Relaxed crystal structures

Bi7V8WO32 (P1), relaxed in r2SCAN:
{"group": "P1", "cell": {"a": 7.304, "b": 12.861, "c": 7.316, "alpha": 103.09, "beta": 88.02, "gamma": 74.67}, "sites": [["W", "1a", 0.1693, 0.9062, 0.1208], ["Bi", "1a", 0.8214, 0.1148, 0.9273], ["Bi", "1a", 0.8541, 0.6687, 0.9697], ["Bi", "1a", 0.6444, 0.3882, 0.5647], ["Bi", "1a", 0.718, 0.854, 0.5869], ["Bi", "1a", 0.307, 0.1321, 0.4708], ["Bi", "1a", 0.3114, 0.621, 0.4279], ["Bi", "1a", 0.1517, 0.3984, 0.0616], ["V", "1a", 0.4038, 0.6045, 0.9313], ["V", "1a", 0.661, 0.3843, 0.0645], ["V", "1a", 0.6699, 0.919, 0.1102], ["V", "1a", 0.8146, 0.1047, 0.411], ["V", "1a", 0.8387, 0.5955, 0.4254], ["V", "1a", 0.1465, 0.3967, 0.5686], ["V", "1a", 0.1784, 0.9028, 0.5711], ["V", "1a", 0.329, 0.0997, 0.9514], ["O", "1a", 0.6189, 0.6828, 0.4507], ["O", "1a", 0.897, 0.3167, 0.0371], ["O", "1a", 0.7259, 0.8153, 0.86], ["O", "1a", 0.7699, 0.1818, 0.6345], ["O", "1a", 0.7886, 0.8038, 0.2142], ["O", "1a", 0.7533, 0.1965, 0.28], ["O", "1a", 0.5631, 0.6725, 0.0207], ["O", "1a", 0.0408, 0.2951, 0.499], ["O", "1a", 0.9037, 0.9667, 0.089], ["O", "1a", 0.6446, 0.0278, 0.3808], ["O", "1a", 0.8259, 0.5112, 0.5737], ["O", "1a", 0.6074, 0.461, 0.8932], ["O", "1a", 0.4041, 0.5521, 0.6689], ["O", "1a", 0.0833, 0.4537, 0.8063], ["O", "1a", 0.4072, 0.9286, 0.1537], ["O", "1a", 0.0735, 0.0463, 0.3652], ["O", "1a", 0.2103, 0.77, 0.9787], ["O", "1a", 0.3784, 0.3169, 0.5549], ["O", "1a", 0.1728, 0.8372, 0.3331], ["O", "1a", 0.2856, 0.1808, 0.1671], ["O", "1a", 0.2657, 0.793, 0.6503], ["O", "1a", 0.2577, 0.1861, 0.8087], ["O", "1a", 0.9626, 0.6929, 0.5156], ["O", "1a", 0.5564, 0.2828, 1.0008], ["O", "1a", 0.3504, 0.9736, 0.5908], ["O", "1a", 0.1761, 0.0105, 0.9457], ["O", "1a", 0.2548, 0.5647, 0.0802], ["O", "1a", 0.1611, 0.4782, 0.4015], ["O", "1a", 0.8906, 0.5373, 0.1789], ["O", "1a", 0.5703, 0.456, 0.2975], ["O", "1a", 0.9316, 0.9613, 0.6616], ["O", "1a", 0.5806, 0.0363, 0.9225]]}

Bi7V8ReO32 (P1), relaxed in r2SCAN:
{"group": "P1", "cell": {"a": 7.322, "b": 12.914, "c": 7.273, "alpha": 104.34, "beta": 87.89, "gamma": 75.54}, "sites": [["Re", "1a", 0.1574, 0.9182, 0.1252], ["Bi", "1a", 0.8186, 0.1092, 0.9267], ["Bi", "1a", 0.848, 0.6627, 0.9725], ["Bi", "1a", 0.6611, 0.3865, 0.5717], ["Bi", "1a", 0.7146, 0.8546, 0.5875], ["Bi", "1a", 0.3082, 0.1346, 0.471], ["Bi", "1a", 0.3291, 0.616, 0.4182], ["Bi", "1a", 0.1508, 0.3866, 0.0554], ["V", "1a", 0.3618, 0.6374, 0.9321], ["V", "1a", 0.6727, 0.38, 0.0617], ["V", "1a", 0.6607, 0.913, 0.1088], ["V", "1a", 0.8095, 0.1039, 0.3983], ["V", "1a", 0.8421, 0.5964, 0.4283], ["V", "1a", 0.1535, 0.3991, 0.5715], ["V", "1a", 0.1783, 0.9007, 0.5653], ["V", "1a", 0.3273, 0.0994, 0.9411], ["O", "1a", 0.6209, 0.6784, 0.4458], ["O", "1a", 0.909, 0.3113, 0.0548], ["O", "1a", 0.7239, 0.8117, 0.8655], ["O", "1a", 0.781, 0.1814, 0.6241], ["O", "1a", 0.7806, 0.804, 0.2179], ["O", "1a", 0.7384, 0.1964, 0.2742], ["O", "1a", 0.5549, 0.668, 0.0242], ["O", "1a", 0.0412, 0.3001, 0.4935], ["O", "1a", 0.8817, 0.97, 0.0924], ["O", "1a", 0.6349, 0.0287, 0.385], ["O", "1a", 0.8262, 0.5167, 0.5835], ["O", "1a", 0.6531, 0.4475, 0.8873], ["O", "1a", 0.4051, 0.5601, 0.6855], ["O", "1a", 0.085, 0.4536, 0.8136], ["O", "1a", 0.4184, 0.9206, 0.1501], ["O", "1a", 0.0715, 0.0544, 0.3465], ["O", "1a", 0.1977, 0.7646, 0.9602], ["O", "1a", 0.3814, 0.3208, 0.5605], ["O", "1a", 0.1674, 0.8394, 0.3266], ["O", "1a", 0.2984, 0.1789, 0.161], ["O", "1a", 0.2807, 0.7943, 0.6419], ["O", "1a", 0.2524, 0.1924, 0.8096], ["O", "1a", 0.9577, 0.6978, 0.5173], ["O", "1a", 0.5642, 0.28, 0.9909], ["O", "1a", 0.3341, 0.9832, 0.5885], ["O", "1a", 0.1715, 0.0132, 0.9434], ["O", "1a", 0.2687, 0.572, 0.0741], ["O", "1a", 0.1655, 0.4811, 0.4093], ["O", "1a", 0.9014, 0.536, 0.1804], ["O", "1a", 0.5705, 0.4589, 0.2957], ["O", "1a", 0.9295, 0.9557, 0.6577], ["O", "1a", 0.5753, 0.0309, 0.9035]]}

Bi7V8ReO32 (P1), relaxed in HSEsol:
{"group": "P1", "cell": {"a": 7.26, "b": 12.779, "c": 7.208, "alpha": 104.46, "beta": 87.67, "gamma": 75.41}, "sites": [["Re", "1a", 0.1589, 0.922, 0.1229], ["Bi", "1a", 0.8176, 0.111, 0.9226], ["Bi", "1a", 0.8478, 0.6577, 0.971], ["Bi", "1a", 0.6574, 0.3896, 0.57], ["Bi", "1a", 0.7113, 0.8595, 0.5962], ["Bi", "1a", 0.3144, 0.1301, 0.4548], ["Bi", "1a", 0.3263, 0.6167, 0.4162], ["Bi", "1a", 0.1492, 0.3845, 0.051], ["V", "1a", 0.3622, 0.6388, 0.9306], ["V", "1a", 0.6701, 0.3822, 0.0604], ["V", "1a", 0.6686, 0.911, 0.1148], ["V", "1a", 0.8098, 0.1065, 0.4016], ["V", "1a", 0.8432, 0.5988, 0.4298], ["V", "1a", 0.1528, 0.3996, 0.568], ["V", "1a", 0.179, 0.9025, 0.5641], ["V", "1a", 0.3267, 0.1001, 0.9289], ["O", "1a", 0.6227, 0.6789, 0.4484], ["O", "1a", 0.9054, 0.3124, 0.0535], ["O", "1a", 0.7189, 0.814, 0.8723], ["O", "1a", 0.7836, 0.1841, 0.6266], ["O", "1a", 0.7793, 0.8012, 0.218], ["O", "1a", 0.7303, 0.1973, 0.2782], ["O", "1a", 0.554, 0.6684, 0.0261], ["O", "1a", 0.046, 0.3003, 0.4835], ["O", "1a", 0.8792, 0.9708, 0.0915], ["O", "1a", 0.6461, 0.0261, 0.3949], ["O", "1a", 0.8271, 0.5183, 0.5837], ["O", "1a", 0.6511, 0.4496, 0.8869], ["O", "1a", 0.4069, 0.5617, 0.6831], ["O", "1a", 0.0814, 0.4514, 0.8115], ["O", "1a", 0.4167, 0.9406, 0.1653], ["O", "1a", 0.07, 0.0589, 0.344], ["O", "1a", 0.2042, 0.7663, 0.9572], ["O", "1a", 0.3809, 0.324, 0.5579], ["O", "1a", 0.1711, 0.8425, 0.326], ["O", "1a", 0.3013, 0.1798, 0.1478], ["O", "1a", 0.2819, 0.7968, 0.6398], ["O", "1a", 0.2481, 0.1944, 0.8029], ["O", "1a", 0.9565, 0.7003, 0.5209], ["O", "1a", 0.5619, 0.2829, 0.9904], ["O", "1a", 0.3324, 0.9863, 0.5875], ["O", "1a", 0.1693, 0.015, 0.9374], ["O", "1a", 0.2654, 0.5745, 0.0697], ["O", "1a", 0.1644, 0.4839, 0.4087], ["O", "1a", 0.9014, 0.5384, 0.1797], ["O", "1a", 0.5684, 0.4609, 0.2952], ["O", "1a", 0.9305, 0.9565, 0.6587], ["O", "1a", 0.5758, 0.0339, 0.8822]]}

Bi7MnV8O32 (P1), relaxed in r2SCAN:
{"group": "P1", "cell": {"a": 7.347, "b": 12.928, "c": 7.31, "alpha": 106.06, "beta": 87.55, "gamma": 75.05}, "sites": [["Mn", "1a", 0.3383, 0.8705, -0.0486], ["Bi", "1a", 0.825, 0.1141, 0.9243], ["Bi", "1a", 0.8192, 0.6148, 0.9342], ["Bi", "1a", 0.6628, 0.3835, 0.5742], ["Bi", "1a", 0.7043, 0.882, 0.5433], ["Bi", "1a", 0.3114, 0.1111, 0.4146], ["Bi", "1a", 0.317, 0.6165, 0.4342], ["Bi", "1a", 0.1644, 0.3849, 0.0646], ["V", "1a", 0.2962, 0.6249, 0.9321], ["V", "1a", 0.683, 0.3919, 0.0761], ["V", "1a", 0.6987, 0.8972, 0.087], ["V", "1a", 0.8261, 0.108, 0.415], ["V", "1a", 0.823, 0.6067, 0.4319], ["V", "1a", 0.1683, 0.3947, 0.5715], ["V", "1a", 0.1924, 0.8933, 0.5739], ["V", "1a", 0.336, 0.1072, 0.9102], ["O", "1a", 0.6065, 0.6912, 0.4373], ["O", "1a", 0.9106, 0.3147, 0.0705], ["O", "1a", 0.6687, 0.8189, 0.8671], ["O", "1a", 0.7901, 0.1934, 0.6419], ["O", "1a", 0.7792, 0.802, 0.2081], ["O", "1a", 0.7427, 0.1969, 0.2882], ["O", "1a", 0.4075, 0.7288, 0.0039], ["O", "1a", 0.0506, 0.3016, 0.4871], ["O", "1a", 0.8494, 0.9718, 0.0515], ["O", "1a", 0.6721, 0.019, 0.4014], ["O", "1a", 0.8116, 0.5346, 0.6028], ["O", "1a", 0.6802, 0.4633, 0.9043], ["O", "1a", 0.4011, 0.5423, 0.6974], ["O", "1a", 0.0781, 0.462, 0.8202], ["O", "1a", 0.4418, 0.9578, 0.1519], ["O", "1a", 0.0681, 0.0487, 0.3521], ["O", "1a", 0.0726, 0.6842, 0.9086], ["O", "1a", 0.3919, 0.3174, 0.5684], ["O", "1a", 0.1959, 0.8015, 0.3697], ["O", "1a", 0.3086, 0.1894, 0.1366], ["O", "1a", 0.2756, 0.8015, 0.7103], ["O", "1a", 0.2318, 0.1931, 0.7871], ["O", "1a", 0.9527, 0.6957, 0.5097], ["O", "1a", 0.5663, 0.2974, 0.9977], ["O", "1a", 0.3664, 0.9621, 0.545], ["O", "1a", 0.208, 0.0075, 0.9077], ["O", "1a", 0.3004, 0.5532, 0.102], ["O", "1a", 0.178, 0.4688, 0.4018], ["O", "1a", 0.9047, 0.5358, 0.1824], ["O", "1a", 0.5866, 0.4657, 0.3184], ["O", "1a", 0.9482, 0.9641, 0.6488], ["O", "1a", 0.5804, 0.0517, 0.8276]]}

Bi8CoV7O32 (P1), relaxed in r2SCAN:
{"group": "P1", "cell": {"a": 7.303, "b": 12.966, "c": 7.322, "alpha": 104.65, "beta": 87.14, "gamma": 73.57}, "sites": [["Bi", "1a", 0.1824, 0.8852, 0.0676], ["Bi", "1a", 0.7978, 0.1224, 0.9198], ["Bi", "1a", 0.7811, 0.6296, 0.9354], ["Bi", "1a", 0.6417, 0.3924, 0.5651], ["Bi", "1a", 0.668, 0.8945, 0.5664], ["Bi", "1a", 0.2932, 0.124, 0.4186], ["Bi", "1a", 0.2737, 0.6235, 0.4426], ["Bi", "1a", 0.1412, 0.3974, 0.0696], ["Co", "1a", 0.3421, 0.6038, 0.9361], ["V", "1a", 0.6192, 0.4076, 0.0744], ["V", "1a", 0.6693, 0.902, 0.071], ["V", "1a", 0.8034, 0.1137, 0.4208], ["V", "1a", 0.7963, 0.6164, 0.4339], ["V", "1a", 0.147, 0.4001, 0.5749], ["V", "1a", 0.1642, 0.9013, 0.5759], ["V", "1a", 0.3004, 0.1135, 0.9228], ["O", "1a", 0.5805, 0.7056, 0.4454], ["O", "1a", 0.8479, 0.3284, 0.0381], ["O", "1a", 0.6837, 0.8178, 0.8508], ["O", "1a", 0.7853, 0.195, 0.6436], ["O", "1a", 0.7521, 0.8107, 0.1963], ["O", "1a", 0.7257, 0.2058, 0.2963], ["O", "1a", 0.452, 0.7113, 0.0071], ["O", "1a", 0.0261, 0.3105, 0.4895], ["O", "1a", 0.8362, 0.9753, 0.0598], ["O", "1a", 0.6352, 0.0381, 0.4217], ["O", "1a", 0.7732, 0.545, 0.6067], ["O", "1a", 0.6082, 0.4991, 0.917], ["O", "1a", 0.3683, 0.5381, 0.6788], ["O", "1a", 0.0571, 0.4631, 0.8197], ["O", "1a", 0.4168, 0.9684, 0.1505], ["O", "1a", 0.053, 0.0442, 0.3404], ["O", "1a", 0.1216, 0.6888, 0.9524], ["O", "1a", 0.3746, 0.316, 0.5542], ["O", "1a", 0.1737, 0.8178, 0.3567], ["O", "1a", 0.2863, 0.1939, 0.1468], ["O", "1a", 0.2317, 0.8132, 0.7102], ["O", "1a", 0.2166, 0.2039, 0.799], ["O", "1a", 0.9344, 0.7014, 0.5073], ["O", "1a", 0.5055, 0.3142, 0.9899], ["O", "1a", 0.3365, 0.9722, 0.5633], ["O", "1a", 0.1344, 0.038, 0.928], ["O", "1a", 0.2885, 0.5351, 0.1168], ["O", "1a", 0.1405, 0.4805, 0.4109], ["O", "1a", 0.8647, 0.5471, 0.1861], ["O", "1a", 0.5606, 0.4634, 0.3247], ["O", "1a", 0.9149, 0.9749, 0.6519], ["O", "1a", 0.5514, 0.0445, 0.8393]]}

Bi7CuV8O32 (P1), relaxed in r2SCAN:
{"group": "P1", "cell": {"a": 7.254, "b": 12.967, "c": 7.259, "alpha": 103.24, "beta": 86.94, "gamma": 74.6}, "sites": [["Cu", "1a", 0.1564, 0.9375, 0.1437], ["Bi", "1a", 0.8255, 0.1094, 0.9412], ["Bi", "1a", 0.8239, 0.618, 0.9228], ["Bi", "1a", 0.6823, 0.3892, 0.5676], ["Bi", "1a", 0.6839, 0.882, 0.5883], ["Bi", "1a", 0.3189, 0.1239, 0.4595], ["Bi", "1a", 0.3312, 0.6121, 0.4116], ["Bi", "1a", 0.1889, 0.3859, 0.0612], ["V", "1a", 0.3187, 0.6103, 0.9128], ["V", "1a", 0.6784, 0.3888, 0.0624], ["V", "1a", 0.6741, 0.8969, 0.0866], ["V", "1a", 0.8082, 0.1106, 0.4363], ["V", "1a", 0.8282, 0.6065, 0.4154], ["V", "1a", 0.1707, 0.3949, 0.5672], ["V", "1a", 0.1728, 0.8949, 0.5478], ["V", "1a", 0.3269, 0.0985, 0.9514], ["O", "1a", 0.603, 0.6883, 0.4339], ["O", "1a", 0.8974, 0.3044, 0.0595], ["O", "1a", 0.6972, 0.8141, 0.8635], ["O", "1a", 0.7963, 0.1951, 0.6498], ["O", "1a", 0.742, 0.8072, 0.2146], ["O", "1a", 0.7294, 0.1935, 0.2956], ["O", "1a", 0.4555, 0.6894, -0.0058], ["O", "1a", 0.0382, 0.3076, 0.4999], ["O", "1a", 0.8613, 0.9679, 0.0987], ["O", "1a", 0.638, 0.0362, 0.4539], ["O", "1a", 0.8259, 0.5294, 0.5876], ["O", "1a", 0.6975, 0.459, 0.8834], ["O", "1a", 0.4066, 0.5423, 0.6637], ["O", "1a", 0.0944, 0.4653, 0.8088], ["O", "1a", 0.422, 0.9669, 0.1654], ["O", "1a", 0.0657, 0.054, 0.37], ["O", "1a", 0.0913, 0.6876, 0.927], ["O", "1a", 0.3893, 0.309, 0.5686], ["O", "1a", 0.1719, 0.8394, 0.309], ["O", "1a", 0.3115, 0.1878, 0.1606], ["O", "1a", 0.2482, 0.7905, 0.6419], ["O", "1a", 0.249, 0.1805, 0.806], ["O", "1a", 0.9539, 0.6952, 0.4947], ["O", "1a", 0.5417, 0.3033, 0.9973], ["O", "1a", 0.3484, 0.9663, 0.5794], ["O", "1a", 0.1494, 0.025, 0.9621], ["O", "1a", 0.3234, 0.5247, 0.0731], ["O", "1a", 0.193, 0.463, 0.3845], ["O", "1a", 0.9117, 0.5396, 0.1712], ["O", "1a", 0.6033, 0.4651, 0.3041], ["O", "1a", 0.9303, 0.9659, 0.6576], ["O", "1a", 0.5761, 0.0302, 0.8691]]}

Bi7CuV8O32 (P1), no spin, relaxed in r2SCAN:
{"group": "P1", "cell": {"a": 7.371, "b": 12.888, "c": 7.292, "alpha": 106.36, "beta": 87.59, "gamma": 75.52}, "sites": [["Cu", "1a", 0.3215, 0.8754, -0.0488], ["Bi", "1a", 0.8231, 0.1148, 0.9279], ["Bi", "1a", 0.8263, 0.6164, 0.9327], ["Bi", "1a", 0.6655, 0.3815, 0.5752], ["Bi", "1a", 0.7007, 0.881, 0.5413], ["Bi", "1a", 0.3088, 0.109, 0.4139], ["Bi", "1a", 0.3261, 0.6162, 0.4353], ["Bi", "1a", 0.1649, 0.3844, 0.0639], ["V", "1a", 0.3019, 0.6312, 0.9338], ["V", "1a", 0.6881, 0.3919, 0.0761], ["V", "1a", 0.6972, 0.8959, 0.0823], ["V", "1a", 0.8218, 0.1079, 0.4129], ["V", "1a", 0.8229, 0.6069, 0.4313], ["V", "1a", 0.1723, 0.3942, 0.5712], ["V", "1a", 0.1853, 0.8954, 0.5788], ["V", "1a", 0.336, 0.1055, 0.909], ["O", "1a", 0.6045, 0.6907, 0.4386], ["O", "1a", 0.9148, 0.3142, 0.0711], ["O", "1a", 0.7016, 0.8125, 0.8604], ["O", "1a", 0.7884, 0.1951, 0.6401], ["O", "1a", 0.7759, 0.8036, 0.2103], ["O", "1a", 0.7421, 0.1993, 0.2886], ["O", "1a", 0.4104, 0.7388, 0.0006], ["O", "1a", 0.0536, 0.3009, 0.4868], ["O", "1a", 0.84, 0.9796, 0.0653], ["O", "1a", 0.6605, 0.0227, 0.4083], ["O", "1a", 0.8178, 0.5347, 0.6024], ["O", "1a", 0.6871, 0.4612, 0.9025], ["O", "1a", 0.4079, 0.5451, 0.7012], ["O", "1a", 0.0823, 0.4626, 0.8201], ["O", "1a", 0.439, 0.9552, 0.1407], ["O", "1a", 0.0627, 0.0481, 0.3548], ["O", "1a", 0.0773, 0.6846, 0.9104], ["O", "1a", 0.3944, 0.3173, 0.5703], ["O", "1a", 0.1952, 0.8014, 0.3742], ["O", "1a", 0.3075, 0.19, 0.1347], ["O", "1a", 0.2625, 0.8032, 0.7176], ["O", "1a", 0.2339, 0.1912, 0.7848], ["O", "1a", 0.9502, 0.6972, 0.5066], ["O", "1a", 0.5705, 0.2969, 0.9985], ["O", "1a", 0.36, 0.964, 0.5491], ["O", "1a", 0.1993, 0.0075, 0.9085], ["O", "1a", 0.3119, 0.5592, 0.1029], ["O", "1a", 0.1851, 0.4675, 0.4007], ["O", "1a", 0.9086, 0.5351, 0.1823], ["O", "1a", 0.5908, 0.4671, 0.3184], ["O", "1a", 0.9417, 0.9643, 0.6486], ["O", "1a", 0.5785, 0.0511, 0.831]]}

Bi8V7MoO32 (C2), relaxed in r2SCAN:
{"group": "C2", "cell": {"a": 10.124, "b": 23.872, "c": 7.283, "beta": 133.38}, "sites": [["Bi", "2a", 0, 0, 0], ["Bi", "2a", 0, 0.4971, 0], ["Bi", "2b", 0, 0.3732, 0.5], ["Bi", "2b", 0, 0.8678, 0.5], ["Bi", "4c", 0.242, 0.1197, 0.4987], ["Bi", "4c", 0.2473, 0.2532, 0.996], ["V", "2a", 0, 0.3635, 0], ["V", "2a", 0, 0.8627, 0], ["V", "2b", 0, 0.0082, 0.5], ["V", "4c", 0.2474, 0.6134, 0.9883], ["V", "4c", 0.249, 0.7578, 0.4972], ["Mo", "2b", 0, 0.5149, 0.5], ["O", "4c", 0.0284, 0.9646, 0.7059], ["O", "4c", 0.0292, 0.4629, 0.7105], ["O", "4c", 0.0392, 0.5748, 0.8019], ["O", "4c", 0.0418, 0.0785, 0.8326], ["O", "4c", 0.0442, 0.328, 0.8334], ["O", "4c", 0.0454, 0.8275, 0.8338], ["O", "4c", 0.0729, 0.2144, 0.3012], ["O", "4c", 0.0736, 0.7145, 0.2961], ["O", "4c", 0.1744, 0.4079, 0.2034], ["O", "4c", 0.1758, 0.9062, 0.206], ["O", "4c", 0.2077, 0.7948, 0.6666], ["O", "4c", 0.2115, 0.0432, 0.6696], ["O", "4c", 0.2109, 0.2938, 0.6724], ["O", "4c", 0.2278, 0.6574, 0.7915], ["O", "4c", 0.2303, 0.5436, 0.6774], ["O", "4c", 0.2357, 0.1564, 0.8138]]}

Bi7TiV8O32 (P1), relaxed in r2SCAN:
{"group": "P1", "cell": {"a": 7.292, "b": 13.023, "c": 7.307, "alpha": 107.38, "beta": 86.87, "gamma": 74.83}, "sites": [["Ti", "1a", 0.1493, 0.9106, 0.0413], ["Bi", "1a", 0.8067, 0.1169, 0.9303], ["Bi", "1a", 0.8289, 0.6148, 0.945], ["Bi", "1a", 0.7035, 0.3816, 0.5761], ["Bi", "1a", 0.6793, 0.8832, 0.5509], ["Bi", "1a", 0.3117, 0.1056, 0.4154], ["Bi", "1a", 0.3158, 0.6208, 0.4558], ["Bi", "1a", 0.2022, 0.3882, 0.0661], ["V", "1a", 0.3351, 0.6363, 0.9757], ["V", "1a", 0.6953, 0.3988, 0.0823], ["V", "1a", 0.6713, 0.8931, 0.0637], ["V", "1a", 0.8194, 0.1012, 0.4117], ["V", "1a", 0.8187, 0.6065, 0.44], ["V", "1a", 0.1823, 0.3885, 0.5691], ["V", "1a", 0.1756, 0.8967, 0.5841], ["V", "1a", 0.3172, 0.1088, 0.9222], ["O", "1a", 0.6014, 0.6965, 0.4573], ["O", "1a", 0.903, 0.3042, 0.0677], ["O", "1a", 0.7, 0.7981, 0.8481], ["O", "1a", 0.8143, 0.1895, 0.6337], ["O", "1a", 0.7522, 0.8136, 0.2053], ["O", "1a", 0.7516, 0.1892, 0.2856], ["O", "1a", 0.5192, 0.683, 0.051], ["O", "1a", 0.0305, 0.3091, 0.4931], ["O", "1a", 0.8532, 0.9642, 0.0449], ["O", "1a", 0.636, 0.0343, 0.4213], ["O", "1a", 0.8126, 0.5367, 0.6158], ["O", "1a", 0.7182, 0.4612, 0.8966], ["O", "1a", 0.3949, 0.5584, 0.7356], ["O", "1a", 0.1133, 0.458, 0.818], ["O", "1a", 0.4144, 0.9545, 0.1315], ["O", "1a", 0.0636, 0.0204, 0.3176], ["O", "1a", 0.1477, 0.754, 1.0049], ["O", "1a", 0.3966, 0.2988, 0.5451], ["O", "1a", 0.2092, 0.7932, 0.3803], ["O", "1a", 0.3171, 0.1935, 0.1446], ["O", "1a", 0.2459, 0.8302, 0.7468], ["O", "1a", 0.2551, 0.197, 0.7953], ["O", "1a", 0.9568, 0.6915, 0.5063], ["O", "1a", 0.5457, 0.3212, 0.9994], ["O", "1a", 0.3466, 0.9702, 0.5607], ["O", "1a", 0.1276, 0.0459, 0.9415], ["O", "1a", 0.2893, 0.5566, 0.1253], ["O", "1a", 0.1977, 0.4668, 0.4109], ["O", "1a", 0.899, 0.5303, 0.1907], ["O", "1a", 0.6002, 0.472, 0.3295], ["O", "1a", 0.9255, 0.9678, 0.64], ["O", "1a", 0.5622, 0.03, 0.8434]]}
